Relaxed structures: P63/mmc GaS(0001) on P42/mmc PtS(100)

4 cells of GaS(0001) on 2 of PtS(100), with [11-20] along [010]; the film is strained by −1.2% and −2.9% in the plane and +1.4% along its normal. The learned potential PET-MAD placed the film on the substrate, for up to three pairs of terminations. DFT then relaxed up to 6 Å on each side of the interface, with the rest of the substrate held and the rest of the film rigid, and the same atoms of each slab alone.

The interface (24 Ga, 28 Pt and 52 S atoms), relaxed in r2SCAN+rVV10:
104
Lattice="3.4764 0 0 0 12.2425 0 0 0 60.48" pbc="T T F"
Pt 3.421 9.178 7.236
S 3.47 1.526 8.646
S 3.47 4.583 8.639
Pt 1.732 0.006 8.803
Pt 1.733 6.104 8.799
S 3.47 7.591 8.8
S 3.471 10.763 8.799
Pt 3.473 3.057 10.369
Pt 0 9.179 10.47
S 0.001 1.541 12.135
S 0.003 4.578 12.133
Pt 1.74 0.011 12.167
Pt 1.74 6.108 12.167
S 0.001 7.633 12.186
S 0.002 10.728 12.183
Pt 0 3.061 13.883
Pt 0 9.182 13.883
Pt 1.738 0 15.621
S 0 1.53 15.621
S 0 4.591 15.621
Pt 1.738 6.121 15.621
S 0 7.652 15.621
S 0 10.712 15.621
Pt 0 3.061 17.36
Pt 0 9.182 17.36
Pt 1.738 0 19.098
S 0 1.53 19.098
S 0 4.591 19.098
Pt 1.738 6.121 19.098
S 0 7.652 19.098
S 0 10.712 19.098
Pt 0 3.061 20.836
Pt 0 9.182 20.836
Pt 1.738 0 22.574
S 0 1.53 22.574
S 0 4.591 22.574
Pt 1.738 6.121 22.574
S 0 7.652 22.574
S 0 10.712 22.574
Pt 0 3.061 24.313
Pt 0 9.182 24.313
S 3.423 1.514 26.014
S 0.049 4.611 26.011
Pt 1.791 6.136 26.039
Pt 1.682 12.233 26.034
S 0.049 7.672 26.08
S 3.423 10.698 26.073
Pt 3.466 3.065 27.726
Pt 3.468 9.191 27.852
Pt 1.58 0.046 29.422
S 3.32 1.541 29.435
S 0.122 4.607 29.413
Pt 1.864 6.101 29.407
S 0.121 7.635 29.559
S 3.325 10.753 29.552
Pt 3.441 3.095 31.119
S 0.714 4.624 32.916
S 2.55 7.739 32.875
S 0.887 10.786 32.876
S 2.666 1.654 32.958
Ga 2.502 5.754 34.008
Ga 0.822 8.756 34
Ga 2.632 11.764 33.999
Ga 0.916 2.649 34.115
Ga 0.844 8.763 36.446
Ga 0.856 2.648 36.514
Ga 2.573 5.712 36.458
Ga 2.589 11.82 36.452
S 2.586 1.613 37.574
S 0.847 4.674 37.574
S 2.586 7.734 37.574
S 0.847 10.795 37.574
S 0.848 2.648 40.767
S 2.586 5.709 40.767
S 0.848 8.769 40.767
S 2.586 11.83 40.767
Ga 2.587 1.618 41.876
Ga 0.848 4.678 41.876
Ga 2.587 7.739 41.876
Ga 0.848 10.8 41.876
Ga 2.588 1.619 44.313
Ga 0.85 4.679 44.313
Ga 2.588 7.74 44.313
Ga 0.85 10.8 44.313
S 0.85 2.649 45.421
S 2.588 5.71 45.421
S 0.85 8.77 45.421
S 2.588 11.831 45.421
S 2.587 1.613 48.615
S 0.849 4.674 48.615
S 2.587 7.734 48.615
S 0.849 10.795 48.615
Ga 0.85 2.643 49.721
Ga 2.588 5.704 49.721
Ga 0.85 8.765 49.721
Ga 2.588 11.825 49.721
Ga 0.847 2.644 52.162
Ga 2.585 5.705 52.162
Ga 0.847 8.765 52.162
Ga 2.585 11.826 52.162
S 2.584 1.614 53.273
S 0.846 4.675 53.273
S 2.584 7.735 53.273
S 0.846 10.796 53.273

The strained slab of P63/mmc GaS(0001) alone (24 Ga and 24 S atoms), relaxed in r2SCAN+rVV10:
48
Lattice="3.4764 0 0 0 12.2425 0 0 0 33.6" pbc="T T F"
S 2.567 1.618 6.624
S 0.828 4.678 6.621
S 2.568 7.739 6.622
S 0.827 10.799 6.623
Ga 0.83 2.648 7.734
Ga 2.568 5.708 7.732
Ga 0.831 8.768 7.733
Ga 2.567 11.83 7.734
Ga 0.832 2.647 10.174
Ga 2.57 5.708 10.174
Ga 0.832 8.768 10.173
Ga 2.57 11.829 10.174
S 2.569 1.618 11.28
S 0.831 4.678 11.28
S 2.569 7.739 11.28
S 0.831 10.8 11.28
S 0.832 2.653 14.473
S 2.57 5.714 14.473
S 0.832 8.774 14.473
S 2.57 11.835 14.473
Ga 2.57 1.623 15.582
Ga 0.832 4.683 15.582
Ga 2.57 7.744 15.582
Ga 0.832 10.805 15.582
Ga 2.572 1.623 18.019
Ga 0.834 4.684 18.019
Ga 2.572 7.745 18.019
Ga 0.834 10.805 18.019
S 0.834 2.654 19.127
S 2.572 5.715 19.127
S 0.834 8.775 19.127
S 2.572 11.836 19.127
S 2.571 1.618 22.322
S 0.833 4.679 22.322
S 2.571 7.739 22.322
S 0.833 10.8 22.322
Ga 0.834 2.648 23.427
Ga 2.572 5.709 23.427
Ga 0.834 8.77 23.427
Ga 2.572 11.83 23.427
Ga 0.831 2.649 25.869
Ga 2.569 5.71 25.869
Ga 0.831 8.77 25.869
Ga 2.569 11.831 25.869
S 2.568 1.619 26.979
S 0.83 4.68 26.979
S 2.568 7.74 26.979
S 0.83 10.801 26.979

The interface (24 Ga, 28 Pt and 52 S atoms), relaxed in r2SCAN+rVV10:
104
Lattice="3.4764 0 0 0 12.2425 0 0 0 61.44" pbc="T T F"
S 3.447 1.509 6.973
S 3.447 10.701 6.952
Pt 1.708 12.226 7.054
Pt 3.46 2.962 8.691
Pt 3.459 9.265 8.687
S 3.469 1.513 10.404
S 3.475 4.598 10.359
Pt 1.737 6.119 10.4
S 3.475 7.639 10.364
S 3.47 10.718 10.397
Pt 1.732 12.237 10.361
Pt 3.472 3.064 12.107
Pt 3.473 9.176 12.107
Pt 1.738 0 13.838
S 0 1.53 13.838
S 0 4.591 13.838
Pt 1.738 6.121 13.838
S 0 7.652 13.838
S 0 10.712 13.838
Pt 0 3.061 15.576
Pt 0 9.182 15.576
Pt 1.738 0 17.314
S 0 1.53 17.314
S 0 4.591 17.314
Pt 1.738 6.121 17.314
S 0 7.652 17.314
S 0 10.712 17.314
Pt 0 3.061 19.053
Pt 0 9.182 19.053
Pt 1.738 0 20.791
S 0 1.53 20.791
S 0 4.591 20.791
Pt 1.738 6.121 20.791
S 0 7.652 20.791
S 0 10.712 20.791
Pt 0 3.061 22.529
Pt 0 9.182 22.529
Pt 1.738 0 24.267
S 0 1.53 24.267
S 0 4.591 24.267
Pt 1.738 6.121 24.267
S 0 7.652 24.267
S 0 10.712 24.267
Pt 0.004 3.065 26.009
Pt 0.004 9.178 26.009
Pt 1.745 0 27.634
S 0.007 1.51 27.72
S 0.008 4.593 27.744
S 0.007 7.651 27.745
S 0.006 10.733 27.72
Pt 1.746 6.122 27.897
Pt 0.01 3.118 29.408
Pt 0.01 9.126 29.409
Pt 1.751 6.122 30.91
S 0.013 4.598 31.075
S 0.013 7.647 31.076
S 1.771 3.046 34.155
S 0.033 6.108 34.209
S 1.771 9.168 34.158
S 0.033 12.228 34.154
Ga 1.772 1.019 35.267
Ga 0.033 4.064 35.277
Ga 1.772 7.15 35.291
Ga 0.033 10.197 35.268
Ga 1.772 1.017 37.707
Ga 0.033 4.075 37.71
Ga 1.772 7.142 37.717
Ga 0.033 10.199 37.707
S 1.772 3.047 38.817
S 0.033 6.108 38.817
S 1.772 9.168 38.817
S 0.033 12.229 38.817
S 1.772 1.022 42.01
S 0.034 4.082 42.01
S 1.772 7.143 42.01
S 0.034 10.204 42.01
Ga 1.773 3.052 43.118
Ga 0.035 6.113 43.118
Ga 1.773 9.173 43.118
Ga 0.035 12.234 43.118
Ga 1.774 3.053 45.556
Ga 0.036 6.113 45.556
Ga 1.774 9.174 45.556
Ga 0.036 12.235 45.556
S 1.775 1.022 46.664
S 0.037 4.083 46.664
S 1.775 7.144 46.664
S 0.037 10.204 46.664
S 1.774 3.047 49.858
S 0.035 6.108 49.858
S 1.774 9.168 49.858
S 0.035 12.229 49.858
Ga 1.775 1.017 50.964
Ga 0.037 4.077 50.964
Ga 1.775 7.138 50.964
Ga 0.037 10.199 50.964
Ga 1.771 1.018 53.405
Ga 0.033 4.078 53.405
Ga 1.771 7.139 53.405
Ga 0.033 10.2 53.405
S 1.771 3.048 54.515
S 0.033 6.109 54.515
S 1.771 9.169 54.515
S 0.033 12.23 54.515
